Relaxed structures from a DFT study of the reaction H* + H* → H2(g) (recombinative desorption) at the two atoms of one dimer (Si-H and Si-H) on otherwise clean Si(001)-2×1, with one Ge atom just under the site

They can include metastable forms and reference structures, such as a clean host or a free molecule. Learned potentials proposed many of the starting structures, and made any amorphous part.

A slab (GeH34Si111), relaxed in r2SCAN+rVV10 with the first 64 atoms held:
146
Lattice="15.3748 0 0 0 15.3748 0 0 0 22.5" pbc="T T F"
H 1.922 0.789 6
H 5.766 0.789 6
H 9.609 0.789 6
H 13.453 0.789 6
H 1.922 3.055 6
H 5.766 3.055 6
H 9.609 3.055 6
H 13.453 3.055 6
H 1.922 4.633 6
H 5.766 4.633 6
H 9.609 4.633 6
H 13.453 4.633 6
H 1.922 6.899 6
H 5.766 6.899 6
H 9.609 6.899 6
H 13.453 6.899 6
H 1.922 8.476 6
H 5.766 8.476 6
H 9.609 8.476 6
H 13.453 8.476 6
H 1.922 10.742 6
H 5.766 10.742 6
H 9.609 10.742 6
H 13.453 10.742 6
H 1.922 12.32 6
H 5.766 12.32 6
H 9.609 12.32 6
H 13.453 12.32 6
H 1.922 14.586 6
H 5.766 14.586 6
H 9.609 14.586 6
H 13.453 14.586 6
Si 1.922 1.922 6.968
Si 5.766 1.922 6.968
Si 9.609 1.922 6.968
Si 13.453 1.922 6.968
Si 1.922 5.766 6.968
Si 5.766 5.766 6.968
Si 9.609 5.766 6.968
Si 13.453 5.766 6.968
Si 1.922 9.609 6.968
Si 5.766 9.609 6.968
Si 9.609 9.609 6.968
Si 13.453 9.609 6.968
Si 1.922 13.453 6.968
Si 5.766 13.453 6.968
Si 9.609 13.453 6.968
Si 13.453 13.453 6.968
Si 0 1.922 8.327
Si 3.844 1.922 8.327
Si 7.687 1.922 8.327
Si 11.531 1.922 8.327
Si 0 5.766 8.327
Si 3.844 5.766 8.327
Si 7.687 5.766 8.327
Si 11.531 5.766 8.327
Si 0 9.609 8.327
Si 3.844 9.609 8.327
Si 7.687 9.609 8.327
Si 11.531 9.609 8.327
Si 0 13.453 8.327
Si 3.844 13.453 8.327
Si 7.687 13.453 8.327
Si 11.531 13.453 8.327
Si 3.91 0 9.682
Si 7.675 0 9.687
Si 11.598 0 9.682
Si 15.36 0 9.687
Si 3.861 3.842 9.684
Si 7.63 3.845 9.689
Si 11.545 3.842 9.687
Si 15.312 3.842 9.68
Si 3.903 7.689 9.679
Si 7.66 7.687 9.68
Si 11.589 7.688 9.678
Si 15.356 7.688 9.685
Si 3.864 11.531 9.686
Si 7.631 11.53 9.688
Si 11.546 11.532 9.686
Si 15.315 11.533 9.679
Si 1.957 0 10.94
Si 9.646 0.002 10.943
Si 1.891 3.842 10.938
Si 1.95 7.688 10.94
Si 9.63 7.687 10.926
Si 1.893 11.532 10.939
Si 9.585 3.847 10.959
Si 9.586 11.525 10.956
Si 5.796 0.002 11.142
Si 13.482 -0.002 11.144
Si 5.736 3.844 11.142
Si 13.426 3.836 11.136
Si 5.783 7.692 11.14
Si 13.474 7.687 11.136
Si 5.741 11.528 11.145
Si 13.428 11.539 11.133
Si 1.925 1.922 12.268
Si 9.615 1.918 12.282
Si 1.91 5.764 12.263
Si 9.587 5.78 12.257
Si 1.923 9.611 12.267
Si 9.577 9.594 12.262
Si 1.924 13.453 12.267
Si 9.612 13.456 12.275
Si 5.736 5.768 12.539
Si 13.458 5.76 12.538
Si 13.464 9.616 12.533
Si 5.764 13.455 12.549
Si 5.767 1.923 12.554
Si 13.454 1.919 12.554
Si 5.772 9.61 12.557
Si 13.452 13.453 12.556
Si 3.739 1.819 13.807
Si 11.434 1.794 13.821
Si 0.109 2.028 13.803
Si 7.795 2.015 13.815
Si 0.101 5.653 13.802
Ge 7.782 5.721 13.825
Si 11.418 5.799 13.762
Si 3.721 5.876 13.798
Si 3.739 9.504 13.801
Si 11.425 9.572 13.756
Si 0.107 9.722 13.801
Si 7.808 9.669 13.802
Si 0.109 13.345 13.803
Si 7.79 13.356 13.804
Si 3.738 13.561 13.805
Si 11.426 13.57 13.819
Si 0.996 -0.001 14.536
Si 2.846 3.845 14.538
Si 10.5 3.796 14.541
Si 0.983 7.687 14.532
Si 2.852 11.531 14.537
Si 10.492 11.564 14.535
Si 8.684 15.37 14.547
Si 8.357 7.724 15.014
Si 10.757 7.691 15.013
Si 8.281 11.521 15.229
Si 3.218 0.001 15.263
Si 0.622 3.841 15.265
Si 8.298 3.825 15.273
Si 3.204 7.69 15.258
Si 0.628 11.533 15.266
Si 10.909 15.369 15.288
H 7.863 7.732 16.422
H 11.346 7.693 16.383
